Relaxed structures from a DFT study of SiH4 adsorbed on Si(100)-(2×1), with one NH2 and one H on each dimer, and every NH2 on the same side of the row

They can include metastable forms and reference structures, such as a clean host or a free molecule. Learned potentials proposed many of the starting structures, and made any amorphous part.

A slab (H32N4Si57), relaxed in r2SCAN+rVV10 with the first 32 atoms held:
93
Lattice="10.8715 0 0 0 10.8715 0 0 0 28" pbc="T T F"
H 0.806 0.806 5.006
H 6.239 0.804 5
H 1.912 1.912 5.006
H 7.35 1.914 5
H 3.524 3.524 5.006
H 8.957 3.522 5
H 4.63 4.63 5.006
H 10.068 4.632 5
H 0.804 6.239 5
H 6.242 6.242 5.006
H 7.348 7.348 5.006
H 1.914 7.35 5
H 3.522 8.957 5
H 8.959 8.959 5.006
H 4.632 10.068 5
H 10.066 10.066 5.006
Si 0 0 5.928
Si 5.436 0 5.928
Si 2.718 2.718 5.928
Si 8.154 2.718 5.928
Si 0 5.436 5.928
Si 5.436 5.436 5.928
Si 2.718 8.154 5.928
Si 8.154 8.154 5.928
Si 4.077 1.359 7.287
Si 9.513 1.359 7.287
Si 1.359 4.077 7.287
Si 6.795 4.077 7.287
Si 4.077 6.795 7.287
Si 9.513 6.795 7.287
Si 1.359 9.513 7.287
Si 6.795 9.513 7.287
Si 8.133 0.023 8.644
Si 5.458 2.697 8.643
Si 10.849 2.739 8.644
Si 8.175 5.414 8.643
Si 2.695 5.462 8.643
Si 0.024 8.132 8.644
Si 5.411 8.177 8.643
Si 2.74 10.848 8.644
Si 1.358 1.356 9.921
Si 4.079 4.083 9.918
Si 6.791 6.795 9.919
Si 9.517 9.515 9.922
Si 6.795 1.359 10.079
Si 9.513 4.076 10.08
Si 1.361 6.798 10.084
Si 4.072 9.509 10.083
Si 2.72 2.721 11.228
Si 5.436 5.437 11.245
Si 8.154 8.152 11.23
Si 0.009 10.865 11.249
Si 8.161 2.711 11.478
Si 0.007 5.43 11.476
Si 2.724 8.146 11.493
Si 5.441 10.863 11.473
Si 9.604 1.296 12.732
Si 4.011 1.432 12.705
Si 1.453 4.016 12.723
Si 6.728 4.144 12.723
Si 4.168 6.73 12.748
Si 9.44 6.862 12.711
Si 6.885 9.449 12.723
Si 1.293 9.578 12.748
Si 2.217 0.526 13.928
Si 4.932 3.216 13.93
Si 7.651 5.939 13.933
Si 10.346 8.655 13.935
Si 0.522 2.244 13.967
Si 3.243 4.941 13.976
Si 5.97 7.673 13.974
Si 8.668 10.392 13.969
H 2.634 0.204 15.33
H 5.308 2.827 15.328
H 8.037 5.565 15.332
H 10.677 8.246 15.337
N 8.359 0.006 15.614
N 0.227 2.733 15.614
N 2.934 5.391 15.63
N 5.702 8.173 15.623
H 7.867 0.882 15.737
H 10.601 3.606 15.741
H 5.174 9.028 15.748
H 2.424 6.254 15.772
H 2.449 8.471 15.764
H 10.691 2.031 16.22
H 2.532 4.669 16.216
H 5.327 7.467 16.246
H 7.934 10.175 16.208
Si 2.129 8.884 17.152
H 1.044 9.889 17.155
H 3.352 9.454 17.772
H 1.709 7.685 17.92

A slab (H32N4Si57), relaxed in r2SCAN+rVV10 with the first 32 atoms held:
93
Lattice="10.8715 0 0 0 10.8715 0 0 0 28" pbc="T T F"
H 0.806 0.806 5.006
H 6.239 0.804 5
H 1.912 1.912 5.006
H 7.35 1.914 5
H 3.524 3.524 5.006
H 8.957 3.522 5
H 4.63 4.63 5.006
H 10.068 4.632 5
H 0.804 6.239 5
H 6.242 6.242 5.006
H 7.348 7.348 5.006
H 1.914 7.35 5
H 3.522 8.957 5
H 8.959 8.959 5.006
H 4.632 10.068 5
H 10.066 10.066 5.006
Si 0 0 5.928
Si 5.436 0 5.928
Si 2.718 2.718 5.928
Si 8.154 2.718 5.928
Si 0 5.436 5.928
Si 5.436 5.436 5.928
Si 2.718 8.154 5.928
Si 8.154 8.154 5.928
Si 4.077 1.359 7.287
Si 9.513 1.359 7.287
Si 1.359 4.077 7.287
Si 6.795 4.077 7.287
Si 4.077 6.795 7.287
Si 9.513 6.795 7.287
Si 1.359 9.513 7.287
Si 6.795 9.513 7.287
Si 8.131 0.025 8.644
Si 5.459 2.697 8.644
Si 10.847 2.741 8.643
Si 8.174 5.414 8.644
Si 2.696 5.46 8.645
Si 0.024 8.132 8.643
Si 5.413 8.176 8.645
Si 2.74 10.847 8.643
Si 1.357 1.356 9.915
Si 4.081 4.081 9.921
Si 6.792 6.793 9.923
Si 9.515 9.515 9.918
Si 6.795 1.362 10.083
Si 9.509 4.077 10.081
Si 1.361 6.798 10.082
Si 4.075 9.51 10.083
Si 0.003 -0.001 11.24
Si 2.724 2.71 11.225
Si 8.161 8.151 11.23
Si 5.438 5.435 11.252
Si 8.158 2.715 11.486
Si 0.004 5.432 11.474
Si 2.725 8.146 11.489
Si 5.441 10.865 11.476
Si 9.604 1.297 12.733
Si 4.007 1.428 12.716
Si 1.451 4.009 12.707
Si 6.726 4.146 12.738
Si 9.445 6.866 12.719
Si 6.89 9.449 12.717
Si 1.289 9.583 12.728
Si 4.168 6.731 12.751
Si 2.211 0.511 13.937
Si 4.921 3.218 13.939
Si 7.654 5.948 13.944
Si 10.361 8.661 13.937
Si 0.527 2.243 13.964
Si 3.221 4.945 13.97
Si 5.967 7.684 13.977
Si 8.672 10.39 13.97
H 2.593 0.14 15.337
H 5.298 2.8 15.326
H 8.066 5.575 15.334
H 10.738 8.279 15.336
N 8.354 0.009 15.611
N 0.239 2.762 15.606
N 2.823 5.409 15.607
N 5.676 8.236 15.604
H 7.875 0.892 15.732
H 10.538 3.591 15.711
H 2.414 6.328 15.722
H 5.193 9.121 15.694
H 2.266 4.734 16.12
H 10.769 2.051 16.241
H 7.922 10.185 16.207
H 5.274 7.571 16.253
H 5.757 5.207 16.532
H 4.179 3.936 17.89
Si 5.098 5.095 17.852
H 4.37 6.349 18.161
H 6.149 4.906 18.886

A slab (H32N4Si57), relaxed in r2SCAN+rVV10 with the first 32 atoms held:
93
Lattice="10.8715 0 0 0 10.8715 0 0 0 28" pbc="T T F"
H 0.806 0.806 5.006
H 6.239 0.804 5
H 1.912 1.912 5.006
H 7.35 1.914 5
H 3.524 3.524 5.006
H 8.957 3.522 5
H 4.63 4.63 5.006
H 10.068 4.632 5
H 0.804 6.239 5
H 6.242 6.242 5.006
H 7.348 7.348 5.006
H 1.914 7.35 5
H 3.522 8.957 5
H 8.959 8.959 5.006
H 4.632 10.068 5
H 10.066 10.066 5.006
Si 0 0 5.928
Si 5.436 0 5.928
Si 2.718 2.718 5.928
Si 8.154 2.718 5.928
Si 0 5.436 5.928
Si 5.436 5.436 5.928
Si 2.718 8.154 5.928
Si 8.154 8.154 5.928
Si 4.077 1.359 7.287
Si 9.513 1.359 7.287
Si 1.359 4.077 7.287
Si 6.795 4.077 7.287
Si 4.077 6.795 7.287
Si 9.513 6.795 7.287
Si 1.359 9.513 7.287
Si 6.795 9.513 7.287
Si 8.134 0.023 8.644
Si 5.458 2.697 8.643
Si 10.849 2.739 8.644
Si 8.175 5.414 8.644
Si 2.695 5.462 8.643
Si 0.024 8.132 8.644
Si 5.411 8.177 8.643
Si 2.74 10.848 8.644
Si 1.358 1.356 9.921
Si 4.079 4.083 9.918
Si 6.791 6.795 9.919
Si 9.517 9.514 9.922
Si 6.796 1.359 10.079
Si 9.513 4.076 10.079
Si 1.361 6.798 10.084
Si 4.073 9.509 10.083
Si 2.72 2.721 11.228
Si 5.436 5.437 11.245
Si 8.154 8.152 11.23
Si 0.009 10.865 11.249
Si 8.161 2.711 11.478
Si 0.007 5.43 11.476
Si 2.725 8.146 11.494
Si 5.442 10.863 11.473
Si 9.604 1.296 12.731
Si 4.011 1.431 12.704
Si 1.453 4.016 12.724
Si 6.729 4.143 12.722
Si 4.169 6.73 12.748
Si 9.441 6.862 12.711
Si 6.885 9.448 12.724
Si 1.293 9.577 12.748
Si 2.218 0.525 13.927
Si 4.933 3.215 13.93
Si 7.652 5.939 13.933
Si 10.346 8.655 13.935
Si 0.523 2.244 13.967
Si 3.244 4.94 13.977
Si 5.971 7.672 13.975
Si 8.669 10.393 13.969
H 2.638 0.204 15.329
H 5.308 2.827 15.328
H 8.039 5.563 15.331
H 10.677 8.244 15.336
N 8.36 0.008 15.614
N 0.225 2.732 15.614
N 2.937 5.387 15.632
N 5.705 8.168 15.626
H 7.864 0.882 15.735
H 10.605 3.607 15.741
H 2.421 6.245 15.776
H 2.459 8.467 15.762
H 5.177 9.023 15.753
H 10.684 2.03 16.218
H 2.543 4.662 16.219
H 5.328 7.46 16.245
H 7.938 10.177 16.21
Si 2.116 8.872 17.147
H 1.04 9.887 17.137
H 3.332 9.425 17.795
H 1.669 7.671 17.897

A slab (H32N4Si57), relaxed in r2SCAN+rVV10 with the first 32 atoms held:
93
Lattice="10.8715 0 0 0 10.8715 0 0 0 28" pbc="T T F"
H 0.806 0.806 5.006
H 6.239 0.804 5
H 1.912 1.912 5.006
H 7.35 1.914 5
H 3.524 3.524 5.006
H 8.957 3.522 5
H 4.63 4.63 5.006
H 10.068 4.632 5
H 0.804 6.239 5
H 6.242 6.242 5.006
H 7.348 7.348 5.006
H 1.914 7.35 5
H 3.522 8.957 5
H 8.959 8.959 5.006
H 4.632 10.068 5
H 10.066 10.066 5.006
Si 0 0 5.928
Si 5.436 0 5.928
Si 2.718 2.718 5.928
Si 8.154 2.718 5.928
Si 0 5.436 5.928
Si 5.436 5.436 5.928
Si 2.718 8.154 5.928
Si 8.154 8.154 5.928
Si 4.077 1.359 7.287
Si 9.513 1.359 7.287
Si 1.359 4.077 7.287
Si 6.795 4.077 7.287
Si 4.077 6.795 7.287
Si 9.513 6.795 7.287
Si 1.359 9.513 7.287
Si 6.795 9.513 7.287
Si 8.128 0.024 8.643
Si 5.457 2.696 8.644
Si 10.852 2.741 8.645
Si 8.177 5.414 8.643
Si 2.695 5.457 8.645
Si 0.022 8.131 8.643
Si 5.412 8.18 8.643
Si 2.74 10.85 8.644
Si 1.363 1.361 9.923
Si 4.075 4.074 9.924
Si 6.795 6.799 9.916
Si 9.509 9.512 9.916
Si 6.791 1.359 10.082
Si 9.515 4.078 10.081
Si 1.357 6.793 10.082
Si 4.076 9.514 10.083
Si 10.869 -0.001 11.229
Si 5.437 5.441 11.23
Si 8.158 8.15 11.238
Si 2.726 2.711 11.253
Si 8.16 2.713 11.474
Si 0.008 5.428 11.486
Si 2.722 8.146 11.477
Si 5.44 10.865 11.486
Si 9.601 1.295 12.724
Si 4.013 1.421 12.749
Si 1.452 4.011 12.74
Si 6.73 4.155 12.706
Si 4.167 6.733 12.729
Si 9.443 6.863 12.727
Si 6.886 9.447 12.728
Si 1.28 9.578 12.709
Si 2.194 0.492 13.932
Si 4.944 3.238 13.928
Si 7.641 5.943 13.936
Si 10.36 8.664 13.937
Si 0.516 2.232 13.973
Si 3.246 4.956 13.976
Si 5.955 7.675 13.972
Si 8.672 10.394 13.969
H 2.529 0.059 15.325
H 5.38 2.91 15.322
H 8.014 5.557 15.335
H 10.748 8.291 15.335
N 8.36 0.025 15.61
N 0.2 2.714 15.617
N 2.954 5.443 15.624
N 5.646 8.173 15.613
H 7.848 0.892 15.717
H 10.591 3.596 15.741
H 5.177 9.062 15.73
H 2.44 6.305 15.752
H 5.046 0.42 16.175
H 10.64 2.015 16.21
H 2.57 4.734 16.238
H 5.213 7.484 16.216
H 7.943 10.198 16.216
H 3.388 2.054 16.871
Si 4.408 1.088 17.336
H 5.457 1.793 18.112
H 3.772 0.057 18.193
